Relaxed surfaces of CdI (R-3m)

Miller indices refer to the conventional cell with roughly a = 4.3 Å, c = 27.7 Å. A slab's termination, or an adsorbate's site, needn't be the most stable one. Unless it was free, the lattice is the bulk crystal's, which may come from another functional.

A (0001) slab (4 Cd and 4 I atoms), relaxed in r2SCAN+rVV10:
8
Lattice="4.2563 0 0 -2.1282 3.6861 0 0 0 29.7798" pbc="T T F"
I 0 0 7.19
Cd 0 2.457 8.846
Cd 0 2.457 11.502
I 2.128 1.229 13.159
I 0 2.457 16.621
Cd 2.128 1.229 18.277
Cd 2.128 1.229 20.934
I 0 0 22.59

A (1 0 -1 10) slab (14 Cd and 14 I atoms), relaxed in r2SCAN+rVV10:
28
Lattice="4.2563 0 0 0 15.4891 0 0 0 31.0848" pbc="T T F"
I 0 13.293 7.145
Cd 2.128 11.657 8.388
I 2.128 0.707 9.465
Cd 2.128 9.508 9.957
Cd 0 14.244 10.056
I 0 7.65 10.21
I 0 3.675 11.664
Cd 0 12.526 12.098
Cd 2.128 1.727 12.29
I 2.128 10.612 12.756
I 2.128 6.585 13.904
Cd 2.128 0.082 14.372
Cd 0 4.613 14.494
I 0 13.585 14.878
I 0 9.49 16.206
Cd 0 2.973 16.591
Cd 2.128 7.504 16.713
I 2.128 1.001 17.181
I 2.128 12.463 18.329
Cd 2.128 5.859 18.795
Cd 0 10.55 18.987
I 0 3.911 19.421
I 0 15.425 20.874
Cd 0 8.832 21.029
Cd 2.128 13.567 21.128
I 2.128 6.879 21.62
Cd 2.128 11.418 22.696
I 0 9.783 23.94

A (0 1 -1 11) slab (14 Cd and 14 I atoms), relaxed in r2SCAN+rVV10 with the first 16 atoms held:
28
Lattice="4.2563 0 0 2.1282 16.4808 0 0 0 33.3371" pbc="T T F"
Cd 4.256 2.126 13.539
I 4.256 5.089 13.491
I 4.256 11.101 13.518
Cd 4.256 14.064 13.47
I 2.128 2.067 15.6
I 2.128 8.078 15.627
Cd 2.128 11.041 15.579
Cd 4.256 15.584 15.648
I 4.256 5.056 17.737
Cd 4.256 8.019 17.689
I 2.128 15.525 17.71
Cd 2.128 12.561 17.758
I 2.128 2.033 19.846
Cd 2.128 4.996 19.798
I 4.256 12.502 19.819
Cd 4.256 9.539 19.867
I 4.256 3.924 7.183
Cd 2.128 3.584 9.006
I 2.128 0.584 9.268
Cd 4.256 0.66 11.3
I 2.128 14.149 11.431
Cd 2.128 4.444 11.522
Cd 4.256 2.678 21.815
I 2.128 9.454 21.906
Cd 2.128 6.462 22.037
I 4.256 6.538 24.069
Cd 4.256 3.539 24.331
I 2.128 3.198 26.155

A (10-17) slab (12 Cd and 12 I atoms), relaxed in r2SCAN+rVV10:
24
Lattice="4.2563 0 0 -2.1282 12.764 0 0 0 30.2041" pbc="T T F"
I 2.128 3.382 7.139
Cd 0 1.55 8.078
I 0 10.044 9.157
Cd 2.128 11.921 9.246
I 0 5.832 9.933
Cd 2.128 3.806 10.168
Cd 2.128 1.755 11.877
I 2.128 12.517 12.192
I 2.128 8.378 12.612
Cd 0 6.348 12.885
Cd 0 4.36 14.648
I 2.128 2.312 14.801
I 0 10.797 15.403
Cd 2.128 8.749 15.556
Cd 2.128 6.761 17.319
I 0 4.731 17.592
I 0 0.592 18.012
Cd 0 11.354 18.327
Cd 0 9.303 20.036
I 2.128 7.277 20.271
Cd 0 1.188 20.958
I 2.128 3.065 21.047
Cd 2.128 11.559 22.126
I 0 9.727 23.065
